Relaxed surfaces of LaBi (Fm-3m)

Miller indices refer to the conventional cell with roughly a = 6.7 Å. A slab's termination, or an adsorbate's site, needn't be the most stable one. Unless it was free, the lattice is the bulk crystal's, which may come from another functional.

A (100) slab (5 Bi and 5 La atoms), relaxed in r2SCAN:
10
Lattice="4.7107 0 0 0 4.7107 0 0 0 28.9639" pbc="T T F"
Bi 2.355 2.355 7.774
La 0 0 7.931
La 2.355 2.355 11.139
Bi 0 0 11.167
La 0 0 14.482
Bi 2.355 2.355 14.482
Bi 0 0 17.797
La 2.355 2.355 17.825
La 0 0 21.033
Bi 2.355 2.355 21.19
